Relaxed surfaces of Na2PbCl6 (P312)

Miller indices refer to the conventional cell with roughly a = 6.7 Å, c = 6.2 Å. A slab's termination, or an adsorbate's site, needn't be the most stable one. Unless it was free, the lattice is the bulk crystal's, which may come from another functional.

A (0001) slab (36 Cl, 12 Na and 6 Pb atoms), relaxed in r2SCAN+rVV10 with the first 32 atoms held:
54
Lattice="6.7247 0 0 0 11.6474 0 0 0 32.9483" pbc="T T F"
Cl 5.715 1.825 11.898
Cl 2.287 4.037 11.898
Cl 5.447 5.786 11.898
Cl 2.352 7.648 11.898
Cl 5.649 9.861 11.898
Cl 2.085 11.61 11.898
Na 3.362 1.941 13.453
Na 0 7.765 13.453
Cl 1.01 1.825 15.007
Cl 4.438 4.037 15.007
Cl 1.277 5.786 15.007
Cl 4.372 7.648 15.007
Cl 1.075 9.861 15.007
Cl 4.639 11.61 15.007
Pb 0 0 16.474
Na 0 3.882 16.474
Pb 3.362 5.824 16.474
Na 3.362 9.706 16.474
Cl 5.715 1.825 17.941
Cl 2.287 4.037 17.941
Cl 5.447 5.786 17.941
Cl 2.352 7.648 17.941
Cl 5.649 9.861 17.941
Cl 2.085 11.61 17.941
Na 3.362 1.941 19.496
Na 0 7.765 19.496
Cl 1.01 1.825 21.05
Cl 4.438 4.037 21.05
Cl 1.277 5.786 21.05
Cl 4.372 7.648 21.05
Cl 1.075 9.861 21.05
Cl 4.639 11.61 21.05
Cl 0.945 1.803 8.949
Cl 4.453 4.055 8.931
Cl 1.351 5.841 8.946
Cl 1.025 9.851 8.938
Cl 4.605 11.62 8.935
Cl 4.509 7.65 8.957
Na 3.333 1.987 10.174
Pb 3.403 5.914 10.349
Na 0.022 3.973 10.382
Na 3.346 9.639 10.356
Pb 6.701 11.574 10.368
Pb 6.684 0.091 22.599
Na 0.016 3.815 22.592
Pb 3.386 5.75 22.58
Na 3.34 9.797 22.566
Na 0.029 7.811 22.774
Cl 2.011 0.018 24.002
Cl 5.578 1.827 23.991
Cl 2.337 4.027 24.01
Cl 5.482 5.797 24.013
Cl 2.417 7.627 23.999
Cl 5.634 9.879 24.018

A (11-22) slab (30 Cl, 10 Na and 5 Pb atoms), relaxed in r2SCAN+rVV10:
45
Lattice="9.0408 0 0 0 11.6474 0 0 0 24.7719" pbc="T T F"
Cl 0.901 8.161 7.035
Cl 1.031 10.822 7.12
Cl 0.961 1.264 7.315
Cl 5.133 5.619 7.781
Pb 7.807 5.695 7.938
Na 7.854 9.568 8.138
Na 3.317 7.648 8.188
Cl 5.026 9.769 8.183
Cl 4.722 1.621 8.276
Cl 7.749 3.753 9.685
Cl 7.547 7.502 9.781
Na 5.043 3.801 9.897
Cl 7.556 11.541 9.902
Pb 4.997 11.555 10.064
Na 0.53 1.771 10.233
Cl 2.448 11.35 10.338
Cl 2.315 3.915 10.503
Cl 2.129 7.469 10.641
Cl 5.124 1.745 11.815
Cl 5.161 9.738 11.841
Cl 5.002 5.621 11.965
Pb 2.501 5.634 12.386
Na 7.021 7.641 12.386
Na 2.501 9.559 12.386
Cl -0.001 5.621 12.807
Cl 8.881 9.738 12.93
Cl 8.918 1.745 12.957
Cl 2.873 7.469 14.131
Cl 2.687 3.915 14.269
Cl 2.554 11.35 14.434
Na 4.471 1.771 14.539
Pb 0.005 11.555 14.707
Na 9 3.801 14.875
Cl 6.487 11.541 14.87
Cl 6.495 7.502 14.991
Cl 6.293 3.753 15.087
Cl 0.28 1.621 16.496
Na 1.685 7.648 16.584
Na 6.189 9.568 16.634
Cl 9.017 9.769 16.589
Pb 6.236 5.695 16.834
Cl 8.91 5.619 16.99
Cl 4.04 1.264 17.457
Cl 4.101 8.161 17.737
Cl 3.971 10.822 17.652

A (0001) slab (48 Cl, 16 Na and 8 Pb atoms), relaxed in r2SCAN+rVV10 with the first 22 atoms held:
72
Lattice="6.7247 0 0 0 11.6474 0 0 0 38.9911" pbc="T T F"
Pb 0 0 16.474
Na 0 3.882 16.474
Pb 3.362 5.824 16.474
Na 3.362 9.706 16.474
Cl 5.715 1.825 17.941
Cl 2.287 4.037 17.941
Cl 5.447 5.786 17.941
Cl 2.352 7.648 17.941
Cl 5.649 9.861 17.941
Cl 2.085 11.61 17.941
Na 3.362 1.941 19.496
Na 0 7.765 19.496
Cl 1.01 1.825 21.05
Cl 4.438 4.037 21.05
Cl 1.277 5.786 21.05
Cl 4.372 7.648 21.05
Cl 1.075 9.861 21.05
Cl 4.639 11.61 21.05
Pb 0 0 22.517
Na 0 3.882 22.517
Pb 3.362 5.824 22.517
Na 3.362 9.706 22.517
Cl 0.886 1.761 8.809
Cl 4.469 4.123 8.824
Cl 4.593 11.502 8.843
Cl 1.347 5.918 8.979
Cl 4.54 7.694 9.034
Cl 1.029 9.772 8.988
Na 3.335 1.969 9.964
Na 0.036 3.946 10.292
Pb 3.425 5.907 10.342
Pb 6.675 11.565 10.3
Na 3.327 9.653 10.45
Cl 5.582 1.822 11.705
Cl 2.37 3.908 11.742
Cl 2.102 0.126 11.771
Cl 5.438 5.684 11.919
Cl 2.419 7.611 11.989
Cl 5.63 9.944 11.954
Na 6.718 7.728 13.354
Na 3.357 1.974 13.6
Cl 0.95 1.829 14.969
Cl 4.456 4.044 15.015
Cl 1.295 5.766 14.993
Cl 4.408 7.647 15.036
Cl 1.073 9.875 14.993
Cl 4.628 11.607 15.017
Cl 5.679 1.823 23.955
Cl 2.289 4.051 23.999
Cl 5.459 5.783 23.974
Cl 2.412 7.652 24.022
Cl 5.631 9.868 23.976
Cl 2.068 11.59 23.998
Na 0.005 7.797 25.391
Na 3.369 1.905 25.637
Cl 0.943 1.787 27.002
Cl 4.457 4.12 27.037
Cl 4.649 11.508 27.072
Cl 1.26 5.95 27.221
Cl 0.992 9.731 27.249
Cl 4.505 7.645 27.286
Na 0.035 3.829 28.541
Pb 6.662 0.083 28.649
Pb 3.412 5.741 28.691
Na 3.326 9.77 28.699
Na 0.028 7.792 29.027
Cl 2.015 0.094 30.012
Cl 5.547 1.87 29.957
Cl 2.334 3.948 30.004
Cl 5.494 5.678 30.148
Cl 2.476 7.585 30.183
Cl 5.617 9.947 30.167
